Relaxed structures from a DFT study of an O vacancy near the interface of amorphous Al2O3 on amorphous InGa3Zn2O8

They can include metastable forms and reference structures, such as a clean host or a free molecule. Learned potentials proposed many of the starting structures, and made any amorphous part.

A periodic cell (Al104Ga60In20O315Zn40, charge +2), relaxed in HSE06:
539
Lattice="11 11 0 -11 11 0 0 0 25.3497" pbc="T T T"
O -3.159 9.356 0.235
O 0.29 20.944 0.224
Ga -2.691 3.862 0.262
O 0.225 9.903 0.267
Ga -2.545 14.926 0.256
In 2.433 3.865 0.395
In 2.554 14.877 0.431
Zn 7.27 11.28 0.484
Zn 3.712 11.615 0.612
O -5.42 7.189 0.694
Zn -3.453 11.284 0.73
Zn -7.398 11.677 0.691
Ga -1.471 20.111 0.808
Ga -5.611 15.823 0.943
O 3.668 5.488 0.98
Ga -1.464 9.072 0.969
Ga 5.544 16.245 0.964
Ga 3.468 18.336 0.984
O -2.161 5.469 1.144
Ga 3.065 7.25 1.108
O 3.688 16.461 1.146
In -0.166 6.151 1.247
O -5.245 13.998 1.185
O 5.804 14.212 1.193
O -1.947 16.45 1.161
In 0.051 17.207 1.245
O 1.546 18.751 1.188
O 1.301 7.723 1.273
O 3.011 13.239 1.642
O -2.006 13.811 1.616
O 0.344 1.005 1.737
O -1.988 2.869 1.667
Zn -0.073 2.885 1.73
O 3.246 10.1 1.726
O -8.007 13.33 1.684
Zn -0.049 13.851 1.66
O -7.738 10.136 1.754
O 0.342 11.943 1.76
Zn -9.59 9.719 1.872
Zn 1.372 9.989 1.901
O 8.949 10.505 2.056
O 6.221 11.359 2.143
O -2.051 10.544 2.162
O -4.753 11.287 2.194
O 0.768 4.508 2.33
O 0.805 15.44 2.305
O -1.159 18.828 2.26
O -1.211 7.781 2.361
Ga 6.036 13.102 2.598
O -5.125 16.505 2.622
O 3.928 7.739 2.663
Ga -4.982 13.002 2.679
Zn -2.677 17.446 2.683
O -5.019 5.537 2.806
Zn -2.782 6.383 2.806
O -7.083 7.832 2.765
O 7.135 7.978 2.801
O -3.796 8.002 3.124
Ga 10.229 11.361 3.083
Ga -0.772 11.398 3.185
Zn -2.336 3.655 3.338
Ga 5.584 7.264 3.329
In 7.279 9.974 3.334
Zn -2.314 14.667 3.283
Ga -5.425 7.3 3.376
Ga 3.851 9.892 3.423
Ga 2.841 13.014 3.434
Ga -7.182 9.871 3.466
In -3.745 9.99 3.517
Ga -8.199 13.017 3.463
O 0.335 9.865 3.622
O 0.342 20.844 3.564
O 4.65 13.551 3.848
O 0.899 17.71 3.803
O 0.921 6.741 3.937
O -3.721 13.434 3.925
O 7.251 13.422 3.945
O -6.363 13.532 3.871
Zn -6.217 15.581 3.928
Zn 4.759 15.582 3.912
Ga -0.323 19.085 3.901
Ga -0.317 8.094 3.958
Ga 1.247 4.831 4.09
O 2.873 11.349 4.12
O -8.159 11.36 4.145
Ga 1.266 15.797 4.05
O -1.02 1.792 4.279
O -2.327 5.236 4.334
Zn 2.772 7.139 4.319
O 5.439 9.658 4.297
O -1.024 12.877 4.298
O -2.42 16.27 4.252
Zn 2.741 18.144 4.272
O -5.622 9.755 4.419
O 1.743 2.97 4.571
O 3.095 5.228 4.635
O 1.776 13.949 4.558
O 3.081 16.229 4.65
O 8.569 10.624 4.877
O -2.378 10.694 4.949
O -8.099 8.913 5.017
O 3.001 8.91 4.966
O 5.184 7.17 5.132
Zn -9.456 10.348 5.099
Zn 1.619 10.317 5.118
O -5.901 7.223 5.186
Ga -2.727 12.529 5.232
Ga 8.278 12.468 5.197
O -0.994 8.044 5.64
Ga 5.48 13.447 5.554
Ga -5.569 13.451 5.593
O -5.126 15.255 5.598
O 5.889 15.258 5.626
O -1.012 18.998 5.571
O 0.494 4.69 5.821
O 0.498 15.7 5.778
Zn -0.332 2.893 5.864
Ga 4.664 8.833 5.933
Zn -0.348 13.936 5.903
Ga -6.458 8.844 5.989
O -4.399 12.145 6.102
O 6.627 12.135 6.116
In -3.218 4.973 6.235
In -3.228 15.998 6.187
Zn 4.758 5.855 6.44
Zn 4.781 16.847 6.431
O -2.269 2.828 6.482
In 2.388 3.852 6.544
O -2.298 13.876 6.506
In 2.423 14.862 6.499
Zn -0.276 6.347 6.576
Zn -0.275 17.342 6.551
In 9.079 9.547 6.651
In -1.907 9.581 6.717
O 0.618 10.301 6.709
O 4.034 13.444 6.722
O 0.529 21.297 6.683
O -6.99 13.447 6.76
O 4.543 10.426 6.939
O -6.506 10.437 7.005
O 7.055 9.138 7.176
O -3.919 9.19 7.252
O 0.93 2.458 7.448
Ga -4.737 10.814 7.382
Ga 6.309 10.801 7.4
O -1.832 16.718 7.443
O 1.297 18.074 7.449
O -1.826 5.724 7.472
O 1.295 7.081 7.478
O 0.936 13.502 7.45
O 3.562 5.093 7.728
O -4.715 6.015 7.667
O 4.232 8.02 7.723
O 3.582 16.089 7.731
O -4.712 16.967 7.653
O -6.816 8.05 7.807
Ga 0.848 8.773 7.809
Zn -9.533 11.578 7.786
Zn 1.49 11.639 7.755
Ga 0.825 19.761 7.767
O 8.792 11.224 8.066
O -2.121 11.284 8.073
Ga 4.426 12.928 8.432
O -0.93 19.828 8.428
O -0.894 8.902 8.508
Ga -6.582 12.919 8.467
In -2.971 13.211 8.504
In 8.025 13.211 8.466
Ga 3.86 9.77 8.606
Zn 2.843 6.705 8.692
Ga -7.172 9.785 8.691
O -4.893 12.17 8.696
O 6.105 12.173 8.693
Zn 2.838 17.698 8.682
In -4.846 7.828 8.794
In 6.167 7.806 8.756
O 2.068 9.47 8.945
O -9.008 9.553 8.897
O -7.874 11.742 8.911
O 3.142 11.722 8.854
Ga -5.537 15.821 8.984
Ga 5.453 15.834 8.965
O -3.877 3.99 9.055
O -3.873 14.982 9.127
Ga 0.355 2.742 9.221
Zn -2.219 5.131 9.245
Ga 0.37 13.742 9.238
Zn -2.213 16.111 9.218
O -1.369 3.212 9.518
O -1.354 14.209 9.534
O -5.544 9.707 9.636
O 5.483 9.707 9.566
O 4.481 14.301 9.642
O 0.228 0.871 9.688
O 0.274 11.87 9.695
O -6.525 14.306 9.658
O 1.599 3.954 9.838
Ga -1.388 10.93 9.775
Ga 9.567 10.934 9.762
O 1.608 14.961 9.85
Ga -1.514 7.932 9.944
Ga -1.525 18.896 9.883
O -6.128 6.293 9.984
O 4.853 6.299 9.957
O -3.23 7.332 9.982
O -3.241 18.298 9.96
O -0.947 17.23 10.347
O -0.94 6.254 10.363
Zn 1.947 11.04 10.357
Zn -9.104 11.066 10.385
O 2.116 6.918 10.644
Zn -4.715 11.239 10.575
Zn 6.276 11.249 10.552
O -2.782 11.996 10.558
O 8.207 12.006 10.554
O 2.092 17.925 10.614
Ga 3.066 3.353 10.836
Ga 3.089 14.364 10.834
O -1.217 20.463 10.947
O -1.199 9.49 11.013
In 0.732 5.426 11.173
In 0.729 16.415 11.161
O -8.037 9.811 11.339
O 2.983 9.812 11.374
O -8.564 12.762 11.546
O 2.448 12.773 11.53
In -1.868 2.594 11.655
In -1.875 13.575 11.678
Zn -3.166 17.295 11.736
Zn -3.156 6.327 11.758
Ga 4.43 6.359 11.758
Ga 4.461 17.365 11.784
Ga 2.199 8.288 11.912
Ga 2.205 19.276 11.893
O -0.037 3.565 11.984
O 3.562 4.661 12.049
O -0.024 14.515 11.999
O -5.673 12.018 12.09
O 5.333 12.025 12.07
O 3.575 15.669 12.053
O -2.793 4.46 12.151
O -2.764 15.453 12.185
O -4.912 6.928 12.432
O 6.071 6.888 12.419
Zn -7.318 11.143 12.547
Zn 3.682 11.179 12.538
O -0.689 1.12 12.827
Ga 1.096 1.548 12.849
Ga 1.082 12.585 12.82
Ga -1.147 20.074 12.788
Ga -1.132 9.115 12.87
O -0.695 12.097 12.854
O -2.506 18.831 12.945
O 3.497 7.456 12.979
O -2.489 7.86 12.977
O 0.642 8.329 13.019
O 3.494 18.462 12.985
O 0.63 19.306 12.977
O 0.628 5.649 13.298
O 0.629 16.623 13.27
Ga -4.801 12.852 13.439
Ga 6.197 12.865 13.415
Ga 6.74 8.229 13.534
O -9.022 11.068 13.548
O 1.984 11.113 13.529
Ga -4.242 8.26 13.565
O -2.956 13.114 13.644
O 8.04 13.104 13.614
Al 0.062 4.056 13.701
O -4.986 14.665 13.7
O 6.009 14.67 13.694
Al 0.056 15.043 13.711
Al -3.166 4.095 13.839
O 6.579 10.021 13.787
O -4.412 10.054 13.816
Zn -6.853 15.137 13.778
Zn 4.135 15.145 13.789
Al -3.165 15.084 13.865
O 1.299 2.863 14.081
O 1.3 13.863 14.101
Al 0.71 7.056 14.297
Al 0.73 18.033 14.253
O 9.713 10.028 14.353
O -1.255 10.033 14.463
O -1.448 4.016 14.602
Ga -1.535 11.946 14.607
Ga 9.454 11.961 14.565
O -1.438 15.048 14.648
O -3.475 5.612 14.801
Al -7.243 7.496 14.837
Al 3.753 7.483 14.801
O -3.482 16.595 14.845
O 4.231 5.706 15.03
O 4.237 16.707 15.037
O -5.206 7.625 15.104
O 5.8 7.613 15.108
O -7.633 9.291 15.108
O 3.39 9.291 15.073
Al 2.037 10.485 15.137
O 5.552 12.36 15.129
Al -8.986 10.472 15.186
O -5.462 12.371 15.15
O 2.112 6.781 15.28
Al 6.515 10.843 15.311
O 2.107 17.766 15.261
O -0.653 18.268 15.284
O -0.648 7.288 15.36
Al -4.496 10.858 15.354
O 3.328 3.425 15.503
O 3.336 14.423 15.521
Al -5.089 5.803 15.637
Al -5.105 16.797 15.658
Al -2.221 6.514 15.762
Al -2.19 17.475 15.761
Al -1.031 19.992 15.803
O -0.44 1.899 15.894
Al 1.471 2.51 15.853
Al 2.577 5.107 15.87
O -2.902 11.397 15.936
O 8.113 11.358 15.912
O -0.429 12.909 15.916
Al 1.492 13.507 15.87
Al 2.594 16.12 15.903
Al -1.008 9.004 15.97
O 0.74 9.653 16.041
O 0.881 4.278 16.113
O -2.701 8.243 16.099
O 2.344 11.946 16.069
O -8.684 11.965 16.057
O -2.67 19.214 16.112
O 0.647 20.672 16.067
Al -6.178 13.702 16.199
Al 4.849 13.704 16.182
O 0.902 15.274 16.162
Al -1.115 3.571 16.392
Al -1.114 14.567 16.436
O -5.24 9.818 16.537
O 5.788 9.809 16.514
O -5.147 15.137 16.521
O 5.878 15.136 16.493
Al -4.375 8.234 16.748
Al 6.646 8.226 16.74
Al -6.905 9.365 16.744
Al 4.122 9.36 16.687
O -1.938 5.182 16.934
O -2.826 2.865 16.965
O -6.885 7.652 17.003
O 4.118 7.662 17.037
O -2.831 13.9 17.024
O -1.954 16.191 16.998
O -4.225 6.393 17.17
O -4.268 17.4 17.218
Al -3.599 4.416 17.37
Al -3.637 15.439 17.413
Al -2.923 12.226 17.505
Al 8.086 12.202 17.479
O 2.718 5.29 17.611
O -8.079 10.197 17.637
O 2.727 16.312 17.642
O 3.024 10.185 17.677
O 4.443 12.948 17.686
O -6.619 12.953 17.696
O 1.628 2.539 17.81
Al 1.243 9.63 17.759
O 1.66 13.515 17.828
Al 1.161 20.619 17.813
Al -8.246 12.023 17.933
Al 2.819 12.021 17.93
Al 2.915 6.962 18.097
O -0.704 9.127 18.085
Al 2.959 17.989 18.149
O -0.6 3.477 18.222
Al 1.259 4.338 18.225
O -0.577 14.465 18.249
Al 1.262 15.351 18.229
O 1.494 18.947 18.218
O 1.504 7.977 18.257
O -4.364 11.653 18.341
O -0.671 20.127 18.282
O 6.666 11.6 18.359
O -4.066 8.556 18.474
O 6.923 8.57 18.47
O -1.505 11.823 18.494
O 9.445 11.813 18.538
Al 0.012 1.821 18.573
O 0.241 5.756 18.57
O -10.021 11.229 18.607
O 1.036 11.174 18.626
Al 0.06 12.8 18.581
O 0.219 16.752 18.607
Al -1.423 5.089 18.929
Al -3.645 6.852 18.924
Al -0.148 7.452 18.952
Al -1.418 16.087 18.964
Al -3.653 17.88 18.97
Al -0.145 18.457 18.987
O -3.377 4.81 19.081
O -1.896 6.895 19.056
O -3.494 15.865 19.144
O -1.914 17.875 19.113
Al -5.783 12.569 19.243
Al 5.289 12.585 19.242
Al -1.406 10.253 19.338
Al -4.513 10.093 19.396
Al 6.529 10.094 19.408
Al 9.567 10.259 19.428
O -6.179 9.39 19.635
O 3.521 6.749 19.748
O -7.516 11.914 19.697
O 3.557 11.917 19.68
O 3.569 17.836 19.776
O 1.998 4.234 20.048
O 4.991 9.306 19.963
O 1.943 15.268 20.044
O -4.94 6.458 20.072
O 6.118 13.924 20.139
O -2.905 10.093 20.21
O -5.017 13.99 20.195
O 0.57 1.923 20.275
O 6.135 6.612 20.311
O 8.056 9.956 20.31
O 0.609 12.849 20.288
Al 1.143 11.102 20.499
Al -9.91 11.184 20.476
Al 6.251 15.717 20.515
Al 4.763 7.7 20.589
Al -5.988 7.851 20.607
O -8.862 9.72 20.557
O -5.127 11.514 20.626
Al -4.735 15.771 20.606
O -1.094 4.791 20.657
O 0.279 7.514 20.685
O 2.316 9.692 20.677
Al -7.191 10.412 20.671
Al 3.963 10.538 20.742
O 5.868 11.493 20.666
O -1.148 15.699 20.683
O 0.286 18.487 20.704
Al 2.986 5.461 20.831
O -0.41 10.28 20.767
Al 3.046 16.492 20.765
O -0.495 21.456 20.869
Al 1.417 3.051 21.249
Al 1.435 14.031 21.219
O 4.46 15.592 21.333
O 4.483 4.771 21.546
Al 0.127 5.851 21.528
Al -4.333 12.866 21.477
Al 6.77 12.868 21.545
Al 0.206 16.778 21.494
Al 1.824 19.143 21.528
Al 1.795 8.135 21.591
O -4.655 8.628 21.572
O -2.56 2.56 21.894
O 1.876 6.257 21.926
O -7.308 8.27 21.857
Al -3.278 9.575 21.861
O 1.942 17.248 21.907
O -3.718 4.972 22.013
O 3.773 8 22.042
O -2.662 13.364 21.991
Al -2.036 4.321 22.1
Al 7.96 9.941 22.063
O -3.722 15.906 22.134
O 2.805 13.431 22.23
Al -2.011 15.217 22.166
O 1.144 11.344 22.294
O -9.792 11.446 22.26
O -8.178 13.523 22.288
O 0.526 4.011 22.395
O -6.971 10.942 22.443
O 0.525 14.953 22.378
O 4.036 10.923 22.52
Al -0.277 10.161 22.586
Al 4.23 14.415 22.638
O -1.807 9.038 22.696
O 6.507 9.207 22.661
Al -6.738 14.44 22.71
Al -0.164 21.289 22.66
O -1.134 6.004 22.807
O -3.783 11.075 22.849
O 7.442 11.497 22.793
O 5.765 13.587 22.829
O -0.988 17.016 22.771
O -1.649 20.173 22.809
O -5.271 13.474 22.867
Al -8.348 11.875 23.049
O 0.966 19.86 23.04
O 0.882 8.798 23.069
Al 2.596 11.83 23.06
Al -4.387 5.783 23.43
O -5.965 6.378 23.372
Al -2.478 12.318 23.444
Al -1.718 7.468 23.541
Al -6.723 7.906 23.454
Al -5.516 10.749 23.463
Al 5.533 10.672 23.477
Al 8.721 12.741 23.491
Al -1.448 18.513 23.472
Al -4.178 16.786 23.609
Al 4.193 8.004 23.732
O -0.962 11.465 23.833
O -1.662 3.681 23.945
O 10.143 11.668 23.873
O -3.093 18.113 23.94
O 5.485 6.841 24.029
O -3.382 7.123 24.019
O -1.663 14.807 23.953
Al 0.084 4.027 24.058
O -5.542 9.117 24.113
Al 0.116 14.988 24.057
Al 6.729 8.413 24.3
O 4.093 14.454 24.405
O -6.805 14.561 24.482
O -8.019 8.029 24.635
O 5.129 9.27 24.586
O 2.778 7.878 24.716
O -8.812 11.64 24.694
O 2.177 11.56 24.714
Al -5.197 13.455 24.741
Al 5.798 13.661 24.717
O -4.335 4.612 24.814
Al 0.994 8.374 24.83
O -5.85 11.795 24.847
O 5.335 11.866 24.833
Al 1.177 19.429 24.789
O -3.405 12.861 24.861
O 7.623 13.066 24.895
O 0.926 5.23 25.011
O -0.748 7.703 25.004
O -4.251 15.608 24.955
O 1.019 16.134 25.015
O -0.57 18.717 24.986
O 0.628 2.688 25.107
Al -4.367 8.194 25.061
O 0.522 13.58 25.063
Al 0.475 0.815 25.228
Al 0.438 11.756 25.184
O 7.83 9.42 25.331
